Relaxed surfaces of CdAlSeAs (R3m)

Miller indices refer to the conventional cell with roughly a = 4.1 Å, c = 20.6 Å. A slab's termination, or an adsorbate's site, needn't be the most stable one. Unless it was free, the lattice is the bulk crystal's, which may come from another functional.

A (11-26) slab (7 Al, 7 As, 7 Cd and 7 Se atoms), relaxed in r2SCAN+rVV10 with the first 12 atoms held:
28
Lattice="7.3313 0 0 2.4438 7.9563 0 0 0 27.2006" pbc="T T F"
Cd 6.109 4.344 11.051
Al 4.888 0.718 11.272
As 4.888 2.69 12.511
Se 6.109 6.756 12.566
Cd 2.444 3.218 12.843
Al 3.666 7.548 13.064
As 1.222 1.564 14.303
Se 2.444 5.63 14.358
Cd 6.109 2.092 14.635
Al 7.331 6.422 14.856
As 4.888 0.438 16.095
Se 6.109 4.504 16.15
Se 7.184 1.33 7.753
Al 5.353 2.623 8.472
As 5.36 4.978 8.49
Se 3.663 0.855 9.182
Cd 3.038 5.026 9.412
Al 1.22 1.65 9.653
As 1.246 3.806 10.674
Se 2.465 7.7 10.953
Cd 2.384 0.899 16.435
Al 3.557 5.39 16.584
Se 2.514 3.476 17.606
Al 7.709 4.388 18.039
As 3.507 7.305 18.044
Cd 8.224 7.278 18.257
Cd 5.245 6.189 19.432
As 7.521 5.436 20.127
